Relaxed point defects in GaLiMg2Te4 (I-42m)

Each is one defect in a periodic cell, named by the atoms that it adds and removes. Nearby atoms may have rearranged, and its site needn't be the most stable one. Unless it was free, the lattice is the bulk crystal's, which may come from another functional.

Ga in place of one Te atom (Ga7Li6Mg12Te23, charge -3), relaxed in r2SCAN+rVV10:
48
Lattice="-9.6207 3.2069 -6.1442 -3.2069 9.6207 6.1442 3.2069 9.6207 -6.1442" pbc="T T T"
Ga -6.303 12.856 -12.006
Mg -6.399 9.52 -9.313
Te -7.204 14.367 -8.568
Te -4.681 11.035 -7.652
Te -8.123 8.113 -7.567
Li -6.34 12.885 -6.444
Ga -9.391 15.389 -6.441
Ga -3.244 9.5 -6.118
Li -0.005 12.836 -5.974
Li -6.536 19.205 -6.016
Li -6.733 6.326 -5.832
Te 1.594 7.798 -4.84
Te -8.053 11.365 -4.743
Te -4.845 14.54 -4.75
Te -8.143 17.428 -4.727
Te -4.85 8.045 -4.587
Te -1.734 11.097 -4.643
Ga -8.208 4.515 -4.27
Mg -9.071 6.884 -3.697
Mg 0.282 9.647 -3.295
Mg -3.221 12.934 -3.154
Mg -6.422 9.793 -3.074
Mg -6.55 16.033 -3.052
Mg -6.377 3.234 -3.015
Mg -3.2 6.504 -2.964
Mg -9.782 12.827 -3.026
Mg -0.071 16.082 -2.991
Mg -3.23 19.242 -2.958
Te -1.453 8.203 -1.562
Te -1.472 14.233 -1.558
Te -4.884 11.432 -1.464
Te -7.945 8.144 -1.444
Te -11.298 11.225 -1.405
Te -4.885 17.564 -1.433
Te -1.678 1.491 -1.267
Te -4.828 4.92 -1.338
Te -8.105 14.385 -1.345
Ga -0.002 6.602 -0.074
Li -3.212 15.765 -0.13
Ga -6.458 6.503 -0.005
Li -3.235 9.71 0.043
Ga -6.496 12.858 0.079
Te -1.556 5.115 1.403
Te -4.907 8.022 1.486
Te -7.962 11.236 1.523
Te -4.938 14.378 1.573
Te -1.762 11.274 1.67
Mg -3.371 12.753 3.27

Ga in place of one Te atom (Ga7Li6Mg12Te23, charge +2, atomic moments summing to 0.5 μB), loosely relaxed in r2SCAN+rVV10:
48
Lattice="-9.6207 3.2069 -6.1442 -3.2069 9.6207 6.1442 3.2069 9.6207 -6.1442" pbc="T T T"
Ga -6.964 14.703 -10.636
Mg -6.372 9.527 -9.348
Mg -2.804 12.594 -8.818
Mg -7.461 17.262 -7.938
Te -8.058 14.49 -7.755
Te -4.749 11.083 -7.686
Te -7.984 8.004 -7.627
Li -6.341 12.85 -6.292
Li -6.176 6.552 -6.2
Ga -9.456 9.608 -6.163
Ga -3.179 9.577 -6.169
Ga -3.256 16.061 -6.125
Te -8.044 17.452 -4.865
Te 1.682 7.994 -4.752
Te -1.598 11.138 -4.764
Te -7.947 11.202 -4.761
Te -4.738 14.443 -4.724
Te -4.676 8.121 -4.604
Mg -0.024 9.516 -3.151
Mg -3.156 12.786 -3.154
Mg -3.093 6.424 -3.103
Mg -6.38 9.688 -3.06
Mg -9.548 12.717 -3.102
Mg -6.415 15.963 -3.124
Mg -3.206 19.264 -3.036
Te -7.908 7.85 -1.638
Te -11.12 10.987 -1.564
Te -1.415 14.278 -1.564
Te -1.424 1.488 -1.45
Te -4.809 11.32 -1.478
Te -7.965 14.332 -1.471
Te -4.896 17.668 -1.541
Te -4.765 4.989 -1.402
Te -1.458 7.902 -1.424
Li -3.136 16.005 -0.193
Li -3.209 9.571 -0.078
Ga -12.646 12.626 -0.071
Li -3.148 3.235 -0.022
Ga -0.105 12.595 0.008
Ga -6.294 12.907 -0.03
Li -9.292 9.606 0.078
Te -4.921 8.026 1.429
Te -4.752 14.436 1.413
Te -1.371 4.8 1.5
Te -1.611 11.144 1.525
Te -7.851 11.389 1.467
Mg -3.264 6.418 2.859
Mg -3.195 12.842 3.052

Ga in place of one Te atom (Ga7Li6Mg12Te23, charge -2, atomic moments summing to 0.4 μB), relaxed in r2SCAN+rVV10:
48
Lattice="-9.6207 3.2069 -6.1442 -3.2069 9.6207 6.1442 3.2069 9.6207 -6.1442" pbc="T T T"
Ga -6.371 12.693 -12.086
Mg -6.4 9.468 -9.282
Te -7.24 14.282 -8.6
Te -4.711 11.103 -7.693
Te -8.101 8.069 -7.507
Li -6.352 12.904 -6.386
Ga -9.389 15.374 -6.391
Ga -3.227 9.572 -6.181
Li 0.003 12.836 -6.025
Li -6.529 19.197 -5.995
Li -6.62 6.295 -5.808
Te 1.568 7.716 -4.83
Te -1.741 11.138 -4.676
Te -8.062 11.376 -4.735
Te -4.829 14.557 -4.744
Te -8.133 17.427 -4.721
Te -4.817 8.119 -4.63
Ga -8.387 4.484 -4.365
Mg -9.188 6.888 -3.452
Mg 0.214 9.601 -3.361
Mg -6.392 9.836 -3.096
Mg -3.223 12.942 -3.136
Mg -6.359 3.343 -3.011
Mg -3.175 6.558 -3.011
Mg -9.783 12.843 -3.02
Mg -6.539 16.045 -3.045
Mg -0.072 16.035 -3.015
Mg -3.247 19.259 -2.973
Te -1.441 8.2 -1.551
Te -1.443 14.2 -1.547
Te -4.814 4.982 -1.37
Te -7.888 8.185 -1.418
Te -11.284 11.177 -1.43
Te -4.875 11.438 -1.444
Te -4.883 17.594 -1.432
Te -1.643 1.453 -1.265
Te -8.091 14.39 -1.348
Li -3.231 15.719 -0.157
Ga 0.024 6.6 -0.073
Ga -6.434 6.518 0.03
Li -3.225 9.712 0.043
Ga -6.488 12.868 0.08
Te -1.532 5.081 1.38
Te -4.889 8.034 1.506
Te -8.002 11.295 1.54
Te -4.934 14.372 1.588
Te -1.758 11.28 1.669
Mg -3.354 12.756 3.278

Mg in place of one Li atom (Ga12Li11Mg25Te48, charge +1), relaxed in r2SCAN+rVV10:
96
Lattice="-9.6207 -9.6207 -6.1442 9.6207 -9.6207 -6.1442 6.4138 -6.4138 12.2883" pbc="T T T"
Te 1.545 -17.703 -10.837
Mg 0.03 -16.015 -9.258
Te 1.652 -14.492 -7.615
Ga 3.232 -16.014 -6.195
Li 6.405 -12.839 -6.154
Mg 0.001 -19.24 -6.144
Li -0.005 -12.824 -6.144
Te 4.749 -20.898 -4.672
Te -1.66 -14.495 -4.669
Te 4.737 -14.506 -4.673
Te -4.744 -11.171 -4.682
Te 1.66 -11.161 -4.678
Te 8.08 -11.163 -4.697
Te -1.661 -8.087 -4.677
Te 4.742 -8.08 -4.679
Te 1.684 -17.557 -4.645
Mg 6.416 -16.051 -3.082
Mg 9.593 -12.853 -3.118
Mg -3.207 -12.816 -3.061
Mg 3.191 -12.829 -3.078
Mg 6.391 -9.651 -3.116
Mg -6.386 -9.596 -3.114
Mg 0 -9.62 -3.069
Mg -3.195 -6.41 -3.085
Mg 3.201 -6.423 -3.067
Mg 3.23 -19.272 -3.026
Mg -0.029 -16.011 -3.024
Te 4.871 -24.109 -1.469
Te 4.869 -17.69 -1.462
Te 1.55 -14.371 -1.458
Te 7.965 -14.371 -1.474
Te -1.539 -11.287 -1.467
Te 4.871 -11.278 -1.474
Te 11.301 -11.304 -1.495
Te -4.864 -7.969 -1.472
Te 1.546 -7.962 -1.463
Te 7.938 -7.94 -1.494
Te -1.543 -4.873 -1.468
Te 4.882 -4.886 -1.473
Ga 6.418 -19.241 -0.001
Li -3.212 -16.027 0.011
Li 3.21 -16.033 0.013
Li 9.618 -16.042 0
Ga 6.385 -12.857 -0.047
Ga 12.85 -12.852 0.048
Ga -0.001 -12.823 0.006
Li -3.197 -9.625 0
Li 3.201 -9.624 0.001
Ga -0.001 -6.418 -0.008
Ga 6.386 -6.389 0.045
Li 3.216 -3.216 -0.006
Te 4.868 -20.781 1.465
Te 1.546 -17.702 1.475
Te 7.953 -17.701 1.468
Te -1.538 -14.368 1.468
Te 4.882 -14.358 1.475
Te 11.274 -14.369 1.473
Te 1.545 -11.286 1.466
Te 7.935 -11.304 1.491
Te -1.536 -7.957 1.462
Te 4.87 -7.964 1.472
Te 1.552 -4.877 1.461
Mg 3.213 -19.238 3.076
Mg 9.628 -19.237 3.063
Mg 0.005 -16.032 3.074
Mg 6.413 -16.041 3.074
Mg 12.837 -16.043 3.078
Mg -3.195 -12.832 3.08
Mg 3.203 -12.822 3.073
Mg 9.645 -12.85 3.115
Mg 0.004 -9.62 3.072
Mg 6.389 -9.594 3.116
Mg 3.196 -6.412 3.082
Te -1.652 -17.586 4.675
Te 4.752 -17.578 4.677
Te 11.162 -17.575 4.678
Te 1.673 -14.495 4.671
Te 8.066 -14.493 4.676
Te -1.663 -11.158 4.678
Te 4.753 -11.172 4.681
Te 11.161 -11.164 4.695
Te 1.664 -8.078 4.681
Te 8.078 -8.081 4.694
Te 4.741 -4.739 4.679
Ga -3.199 -16.038 6.118
Ga 3.213 -16.032 6.14
Ga 9.613 -16.038 6.14
Li 0.01 -12.826 6.128
Ga 3.207 -9.62 6.145
Li 6.415 -12.83 6.152
Li 12.83 -12.836 6.152
Ga 9.62 -9.623 6.17
Te 1.665 -11.164 7.607
Te 8.082 -11.168 7.619
Te 4.751 -8.083 7.61
Mg 6.416 -9.623 9.217

Ga in place of one Mg atom (Ga13Li12Mg23Te48, charge +1), relaxed in r2SCAN+rVV10:
96
Lattice="-9.6207 -9.6207 -6.1442 9.6207 -9.6207 -6.1442 6.4138 -6.4138 12.2883" pbc="T T T"
Te 1.461 -17.627 -10.75
Ga 0.005 -16.027 -9.213
Te -1.595 -17.488 -7.679
Te 1.606 -14.573 -7.675
Te -4.753 -14.468 -7.625
Li 0.024 -19.245 -6.171
Li -0.026 -12.806 -6.181
Ga 3.195 -16.116 -6.138
Ga -3.183 -15.945 -6.146
Li -6.425 -12.803 -6.139
Li 6.397 -12.845 -6.138
Te 4.755 -20.904 -4.685
Te 1.646 -17.608 -4.655
Te 4.7 -14.52 -4.698
Te -1.64 -14.448 -4.667
Te 1.66 -11.18 -4.705
Te 8.07 -11.166 -4.667
Te -4.767 -11.129 -4.678
Te -1.652 -8.069 -4.677
Te 4.731 -8.081 -4.673
Mg 3.217 -19.27 -3.054
Mg 6.393 -16.058 -3.071
Mg 0.003 -16.023 -3.055
Mg -3.218 -12.793 -3.065
Mg 3.208 -12.814 -3.073
Mg 9.627 -12.847 -3.077
Mg 0.011 -9.625 -3.082
Mg 6.41 -9.61 -3.099
Mg -3.181 -6.398 -3.071
Mg 3.192 -6.41 -3.072
Mg -6.423 -9.621 -3.039
Te -1.533 -17.7 -1.466
Te -4.859 -14.367 -1.475
Te 1.561 -14.366 -1.466
Te 7.937 -14.375 -1.484
Te -1.527 -11.281 -1.473
Te 4.893 -11.266 -1.474
Te 11.283 -11.299 -1.474
Te -4.857 -7.963 -1.48
Te 1.543 -7.957 -1.468
Te -1.535 -4.857 -1.457
Te 1.562 -20.791 -1.429
Te 4.883 -17.75 -1.421
Ga 6.499 -19.256 0.001
Ga 0.002 -19.239 0.011
Li -3.196 -16.029 -0.004
Li 3.22 -16.036 0.006
Li 9.636 -16.022 -0.025
Ga -6.403 -12.835 -0.001
Ga 0.014 -12.822 -0.003
Ga 6.422 -12.823 0
Li -3.187 -9.628 0.002
Li 3.22 -9.608 -0.006
Ga 0.003 -6.411 -0.001
Te 7.972 -11.266 1.447
Te 4.932 -7.937 1.415
Te 4.957 -20.839 1.541
Te 1.559 -17.704 1.476
Te 7.977 -17.685 1.476
Te -1.526 -14.368 1.462
Te 4.872 -14.354 1.468
Te 11.285 -14.359 1.465
Te 1.557 -11.281 1.46
Te -1.54 -7.952 1.47
Te 1.554 -4.873 1.459
Mg 9.633 -19.251 3.039
Mg 3.24 -6.409 3.045
Mg 3.217 -19.218 3.102
Mg 0.012 -16.02 3.075
Mg 6.421 -16.004 3.07
Mg 12.804 -16.049 3.061
Mg -3.201 -12.832 3.051
Mg 3.201 -12.819 3.082
Mg 9.638 -12.804 3.072
Mg 0.025 -9.609 3.059
Mg 6.43 -9.613 3.063
Te 11.146 -17.6 4.681
Te -1.67 -17.51 4.721
Te 4.748 -17.54 4.674
Te 1.644 -14.469 4.7
Te 8.089 -14.471 4.672
Te 14.457 -14.467 4.665
Te -1.633 -11.186 4.663
Te 4.761 -11.153 4.666
Te 1.691 -8.067 4.657
Ga 9.609 -16.036 6.133
Ga 15.957 -16.008 6.144
Li 6.424 -12.808 6.147
Ga 3.229 -9.603 6.131
Ga 3.201 -16.002 6.154
Li 12.827 -12.85 6.184
Li 0.008 -12.797 6.178
Te 1.692 -11.155 7.609
Te 8.073 -11.134 7.636
Te 4.758 -8.065 7.614
Mg 6.416 -9.585 9.244

Li in place of one Mg atom (Ga12Li13Mg23Te48, charge -1), relaxed in r2SCAN+rVV10:
96
Lattice="-9.6207 -9.6207 -6.1442 9.6207 -9.6207 -6.1442 6.4138 -6.4138 12.2883" pbc="T T T"
Te 1.506 -17.671 -10.775
Li -0.005 -16.042 -9.212
Te 1.627 -14.527 -7.655
Te 1.665 -20.902 -7.614
Te -1.632 -17.549 -7.648
Ga 3.176 -15.986 -6.185
Li 0.023 -12.859 -6.163
Li 6.414 -12.82 -6.137
Ga -9.572 -9.594 -6.104
Ga -3.217 -9.634 -6.15
Ga 3.221 -9.624 -6.143
Te 4.747 -20.911 -4.674
Te 1.674 -17.57 -4.686
Te -1.68 -14.502 -4.68
Te 4.753 -14.497 -4.674
Te -4.75 -11.167 -4.666
Te 1.663 -11.158 -4.675
Te 8.085 -11.161 -4.68
Te -1.675 -8.084 -4.678
Te 4.759 -8.086 -4.681
Mg 3.2 -19.227 -3.079
Mg -0.002 -16.038 -3.092
Mg 6.407 -16.029 -3.071
Mg -3.207 -12.842 -3.083
Mg 3.211 -12.831 -3.08
Mg 9.616 -12.817 -3.072
Mg -6.438 -9.588 -3.103
Mg -0.004 -9.623 -3.077
Mg -3.228 -6.417 -3.073
Mg 3.226 -6.415 -3.072
Mg 6.451 -9.597 -3.041
Te 4.87 -17.688 -1.477
Te 1.537 -14.369 -1.471
Te 7.961 -14.37 -1.461
Te -1.55 -11.288 -1.473
Te 4.866 -11.287 -1.475
Te -4.876 -7.955 -1.463
Te 1.543 -7.958 -1.471
Te -1.55 -4.872 -1.473
Te 4.874 -4.877 -1.46
Li 3.25 -22.422 0.024
Ga 6.357 -19.267 0.036
Ga 0.009 -19.243 0
Li 3.204 -16.035 -0.002
Li 9.612 -16.041 0.017
Ga -0.01 -12.831 -0.004
Ga 6.41 -12.823 -0.002
Ga 12.818 -12.818 -0.005
Li -3.217 -9.62 -0.006
Li 3.204 -9.626 0.006
Li 9.593 -9.595 -0.022
Ga 6.442 -6.465 -0.037
Ga -0.006 -6.415 -0.004
Li 3.211 -3.215 -0.003
Te 4.908 -20.817 1.513
Te 1.539 -17.699 1.476
Te 7.946 -17.71 1.468
Te -1.551 -14.369 1.471
Te 4.87 -14.366 1.476
Te 11.291 -14.368 1.469
Te 1.526 -11.287 1.472
Te 7.958 -11.291 1.473
Te -1.545 -7.956 1.466
Te 4.862 -7.953 1.477
Te 1.537 -4.878 1.471
Mg 3.233 -19.28 3.044
Mg 9.582 -19.268 3.109
Mg -0.007 -16.042 3.078
Mg 6.416 -16.049 3.077
Mg 12.835 -16.026 3.085
Mg -3.217 -12.827 3.09
Mg 3.195 -12.829 3.079
Mg 9.625 -12.828 3.075
Mg -0.022 -9.628 3.087
Mg 6.406 -9.622 3.071
Mg 3.201 -6.423 3.076
Te 4.744 -17.583 4.681
Te 11.167 -17.576 4.665
Te 1.655 -14.491 4.679
Te 8.082 -14.495 4.677
Te 14.5 -14.509 4.679
Te -1.68 -11.153 4.682
Te 4.742 -11.165 4.683
Te 11.17 -11.169 4.677
Te 1.651 -8.077 4.678
Te 8.078 -8.081 4.677
Te 4.741 -4.75 4.677
Li 6.412 -12.833 6.146
Li 6.403 -6.42 6.146
Li -0.052 -12.858 6.165
Ga 3.185 -9.628 6.151
Te 1.648 -11.162 7.609
Te 8.081 -11.165 7.611
Te 4.737 -8.09 7.617
Mg 6.417 -9.62 9.22
Te 7.953 -7.966 10.821

Mg in place of one Ga atom (Ga11Li12Mg25Te48, charge -1), relaxed in r2SCAN+rVV10:
96
Lattice="-9.6207 -9.6207 -6.1442 9.6207 -9.6207 -6.1442 6.4138 -6.4138 12.2883" pbc="T T T"
Te 1.625 -17.623 -10.766
Mg 0.066 -16.039 -9.2
Te 1.668 -14.452 -7.568
Li 6.407 -12.831 -6.156
Ga 3.215 -16.023 -6.14
Li -0.013 -12.816 -6.121
Ga -3.234 -9.629 -6.149
Ga 3.223 -9.623 -6.144
Te 4.744 -20.873 -4.726
Te 1.659 -17.571 -4.682
Te -1.675 -14.499 -4.672
Te 4.748 -14.493 -4.665
Te -4.756 -11.161 -4.66
Te 1.667 -11.154 -4.667
Te -1.68 -8.094 -4.677
Te 4.753 -8.097 -4.655
Te 7.99 -11.248 -4.632
Mg 3.202 -19.25 -3.083
Mg -0.012 -16.04 -3.069
Mg 6.413 -16.036 -3.068
Mg -3.222 -12.83 -3.074
Mg 3.204 -12.831 -3.062
Mg 9.554 -12.83 -3.07
Mg 6.412 -9.691 -3.058
Mg -6.403 -9.56 -3.061
Mg -0.005 -9.619 -3.067
Mg -3.201 -6.405 -3.067
Mg 3.214 -6.421 -3.073
Te 4.79 -24.028 -1.525
Te 4.88 -17.719 -1.476
Te 1.533 -14.377 -1.464
Te -1.543 -11.294 -1.475
Te 11.277 -11.281 -1.505
Te 1.539 -7.956 -1.462
Te 7.953 -7.96 -1.483
Te -1.528 -4.869 -1.483
Te 4.873 -4.884 -1.456
Te 7.946 -14.407 -1.427
Te 4.825 -11.29 -1.416
Te -4.83 -7.944 -1.428
Ga 6.415 -19.273 0.003
Li 9.61 -16.068 -0.001
Li 3.226 -16.034 -0.019
Ga -0.016 -12.841 0.01
Ga 6.397 -12.844 0.003
Ga 12.8 -12.802 -0.018
Li -3.177 -9.614 0.002
Li 3.18 -9.617 0.03
Li 9.616 -9.626 -0.015
Ga -0.001 -6.4 0.005
Ga 6.421 -6.431 -0.013
Li 3.196 -3.212 -0.005
Mg -0.002 0 -0.001
Te 1.58 -17.714 1.424
Te 11.245 -14.362 1.414
Te 4.885 -20.799 1.492
Te 7.949 -17.722 1.475
Te -1.542 -14.368 1.482
Te 4.862 -14.373 1.492
Te 1.525 -11.298 1.482
Te 7.939 -11.289 1.465
Te -1.528 -7.953 1.482
Te 4.869 -7.954 1.473
Te 1.533 -4.872 1.488
Mg 3.205 -19.262 3.069
Mg 9.631 -19.244 3.078
Mg 0.002 -16.098 3.055
Mg 6.41 -16.052 3.077
Mg 12.819 -15.964 3.057
Mg -3.266 -12.821 3.061
Mg 3.192 -12.832 3.093
Mg 9.618 -12.831 3.062
Mg -0.007 -9.63 3.092
Mg 6.404 -9.622 3.077
Mg 3.2 -6.409 3.073
Te -1.58 -17.658 4.624
Te 4.739 -17.585 4.68
Te 11.168 -17.564 4.654
Te 1.65 -14.505 4.661
Te 8.077 -14.503 4.669
Te -1.668 -11.18 4.669
Te 4.743 -11.16 4.682
Te 11.161 -11.172 4.669
Te 1.67 -8.084 4.675
Te 8.071 -8.085 4.689
Te 4.737 -4.745 4.686
Li 6.396 -12.851 6.128
Li 12.829 -12.836 6.145
Ga 9.628 -9.639 6.14
Li 0.012 -12.832 6.166
Ga 3.219 -9.603 6.163
Li 6.404 -6.412 6.161
Te 1.68 -11.152 7.609
Te 8.08 -11.208 7.569
Te 4.746 -8.08 7.636
Mg 6.476 -9.625 9.208

One Li vacancy (Ga12Li11Mg24Te48, charge -1), relaxed in r2SCAN+rVV10:
95
Lattice="-9.6207 -9.6207 -6.1442 9.6207 -9.6207 -6.1442 6.4138 -6.4138 12.2883" pbc="T T T"
Te 1.536 -17.702 -10.793
Mg -0.037 -16.073 -9.153
Te 1.676 -14.489 -7.616
Te -1.592 -17.646 -7.512
Ga 3.175 -16.061 -6.102
Li 0.004 -12.832 -6.14
Li 6.415 -12.819 -6.124
Ga -3.222 -9.621 -6.137
Ga 9.615 -9.615 -6.119
Te 1.597 -17.642 -4.784
Te 4.746 -20.922 -4.68
Te -1.677 -14.493 -4.679
Te 4.748 -14.496 -4.671
Te -4.76 -11.15 -4.657
Te 1.67 -11.152 -4.674
Te 8.08 -11.157 -4.657
Te -1.672 -8.075 -4.675
Te 4.764 -8.084 -4.664
Mg 3.164 -19.205 -3.143
Mg 0.037 -16.076 -3.143
Mg 6.413 -16.025 -3.059
Mg -3.209 -12.84 -3.079
Mg 3.221 -12.822 -3.066
Mg 0 -9.616 -3.07
Mg -3.219 -6.417 -3.058
Mg 3.214 -6.406 -3.076
Mg 9.654 -12.784 -3.011
Mg -6.461 -9.657 -3.007
Mg 6.46 -9.582 -3.011
Te 1.549 -20.783 -1.491
Te -1.538 -17.697 -1.494
Te 4.86 -17.717 -1.485
Te 1.536 -14.38 -1.491
Te 7.951 -14.374 -1.468
Te -1.546 -11.286 -1.474
Te 4.874 -11.292 -1.471
Te -4.875 -7.946 -1.468
Te 1.544 -7.947 -1.465
Te -1.546 -4.864 -1.466
Te 4.867 -4.869 -1.462
Te 11.213 -11.217 -1.369
Ga 12.792 -12.796 -0.05
Li 3.203 -22.442 -0.01
Ga 6.398 -19.251 -0.002
Ga 0.004 -19.24 -0.035
Li 3.206 -16.037 -0.013
Li 9.619 -16.031 0.002
Ga -0.001 -12.842 -0.018
Ga 6.45 -12.795 0.037
Li -3.217 -9.622 -0.001
Li 3.215 -9.624 0
Ga 0 -6.403 0.01
Ga 6.449 -6.449 -0.046
Li 3.204 -3.204 0.008
Te 8.021 -11.224 1.372
Te 4.874 -20.794 1.482
Te 1.537 -17.702 1.461
Te 7.947 -17.706 1.466
Te -1.545 -14.372 1.465
Te 4.871 -14.369 1.461
Te 11.298 -14.37 1.465
Te 1.536 -11.299 1.462
Te -1.545 -7.953 1.47
Te 4.873 -7.946 1.467
Te 1.533 -4.863 1.486
Mg 9.59 -12.786 3.011
Mg 6.458 -9.655 3.011
Mg 3.201 -19.247 3.071
Mg 9.616 -19.245 3.077
Mg -0.007 -16.04 3.07
Mg 6.411 -16.029 3.075
Mg 12.822 -16.026 3.064
Mg -3.22 -12.825 3.062
Mg 3.21 -12.834 3.072
Mg -0.005 -9.628 3.07
Mg 3.218 -6.418 3.066
Te 4.743 -17.576 4.683
Te 11.169 -17.577 4.674
Te 1.651 -14.489 4.678
Te 8.094 -14.483 4.664
Te 14.494 -14.497 4.675
Te -1.668 -11.171 4.675
Te 4.758 -11.157 4.659
Te 1.66 -8.081 4.671
Te 4.748 -4.751 4.676
Ga 9.632 -16.025 6.145
Li 6.415 -12.827 6.135
Ga 3.213 -9.621 6.133
Li 6.418 -6.423 6.125
Li -0.016 -12.834 6.163
Te 1.671 -11.159 7.608
Te 8.082 -11.154 7.603
Te 4.749 -8.08 7.61
Mg 6.416 -9.617 9.217
Te 7.949 -7.949 10.83
